Relaxed structures from a DFT study of the aqueous cleavage of the Si-O bond of Si(OH)3-OSiH3 (a cluster model of SiO2) by water; 3 further explicit waters

They can include metastable forms and fragments. Learned potentials proposed many of the starting structures.

The reactants' complex (14 H, 8 O and 2 Si atoms, singlet), relaxed in B3LYP-D4 in a continuum of water:
24
pbc="F F F"
O -1.513 0.789 0.484
Si -1.028 -0.317 -0.645
O 0.153 0.391 -1.503
O -0.594 -1.715 0.061
O -2.272 -0.635 -1.637
Si -2.835 -0.993 -3.14
O 2.683 0.118 -0.711
O 2.253 0.744 1.91
O 0.272 2.557 1.638
O 0.958 -1.639 2.229
H -2.211 0.535 1.108
H 1.104 0.277 -1.219
H -0.02 -1.688 0.878
H -1.983 -0.354 -4.171
H -4.221 -0.482 -3.247
H -2.83 -2.463 -3.336
H 2.638 0.32 0.256
H 2.972 -0.806 -0.765
H 1.581 1.475 1.855
H 2.945 1.051 2.515
H -0.401 1.984 1.203
H 0.476 3.244 0.984
H 0.432 -1.619 3.043
H 1.44 -0.775 2.21

The products' complex (14 H, 8 O and 2 Si atoms, singlet), relaxed in B3LYP-D4 in a continuum of water:
24
pbc="F F F"
O 2.104 -0.73 1.162
Si 2.089 0.428 0.005
O 1.578 -0.161 -1.43
O 1.203 1.712 0.492
O -1.077 0.211 -1.77
Si -1.685 1.723 -2.079
O -1.757 -1.075 0.46
O 3.626 0.927 -0.279
O 0.326 -2.798 0.885
O -1.015 1.149 1.906
H 1.488 -1.496 1.074
H 0.617 -0.043 -1.635
H 0.39 1.53 1.036
H -2.976 1.632 -2.806
H -0.687 2.412 -2.929
H -1.897 2.477 -0.82
H -2.622 -1.507 0.536
H -1.079 -1.777 0.619
H 4.154 1.232 0.473
H -1.413 -0.292 -0.976
H 0.258 -3.387 1.654
H 0.531 -3.381 0.136
H -0.803 0.885 2.814
H -1.353 0.329 1.473

An intermediate (14 H, 8 O and 2 Si atoms, singlet), relaxed in B3LYP-D4 in a continuum of water:
24
pbc="F F F"
O -1.584 0.12 0.709
Si -0.487 -1.095 0.356
O 1.034 -0.645 -0.169
O -0.733 -2.593 1.031
O -1.087 -1.439 -1.193
Si -0.547 -1.63 -2.722
O 0.246 -0.705 2.206
O 1.03 1.75 2.669
O -0.402 2.696 0.567
O 1.276 1.813 -1.481
H -2.26 0.203 0.018
H 1.723 -0.539 0.503
H -1.148 -3.217 0.418
H 0.558 -2.623 -2.793
H -0.059 -0.346 -3.29
H -1.676 -2.116 -3.554
H 0.544 0.24 2.412
H -0.338 -0.982 2.93
H 1.983 1.841 2.518
H 0.593 2.222 1.911
H -0.932 1.873 0.633
H 0.177 2.524 -0.212
H 0.867 1.746 -2.357
H 1.221 0.903 -1.111

An intermediate (14 H, 8 O and 2 Si atoms, singlet), relaxed in B3LYP-D4 in a continuum of water:
24
pbc="F F F"
O -1.547 0.213 0.64
Si -0.443 -1.092 0.453
O 1.053 -0.724 -0.271
O -0.882 -2.615 1.024
O -1.123 -1.435 -1.131
Si -0.557 -1.626 -2.643
O 0.271 -0.72 2.03
O 1.111 1.705 2.658
O -0.325 2.479 0.717
O 1.161 1.839 -1.287
H -2.171 0.246 -0.102
H 1.765 -0.611 0.376
H -1.361 -3.127 0.356
H 0.507 -2.664 -2.73
H -0.007 -0.364 -3.21
H -1.683 -2.057 -3.514
H 0.867 0.747 2.468
H -0.254 -1.048 2.773
H 2.066 1.771 2.507
H 0.311 2.306 1.519
H -0.911 1.635 0.709
H 0.257 2.365 -0.12
H 0.739 1.904 -2.158
H 1.156 0.874 -1.065

An intermediate (14 H, 8 O and 2 Si atoms, singlet), relaxed in B3LYP-D4 in a continuum of water:
24
pbc="F F F"
O -0.41 -0.607 1.66
Si -0.804 -1.23 0.15
O -1.56 -0.172 -0.917
O -0.047 -2.6 -0.42
O 0.842 -0.397 -0.445
Si 2.135 -1.173 -1.201
O -1.265 2.522 -1.368
O 0.518 1.83 2.516
O 1.118 2.088 -0.127
O -2.212 -2.093 0.632
H -1.02 -0.899 2.354
H -1.397 1.547 -1.273
H -0.562 -3.415 -0.339
H 3.102 -0.08 -1.461
H 2.756 -2.17 -0.307
H 1.72 -1.773 -2.484
H 0.301 2.429 -0.569
H -1.19 2.676 -2.322
H 1.291 1.695 3.086
H 0.955 2.176 0.845
H 0.949 0.636 -0.309
H -2.511 -0.337 -0.995
H 0.217 0.923 2.268
H -2.926 -1.575 1.027
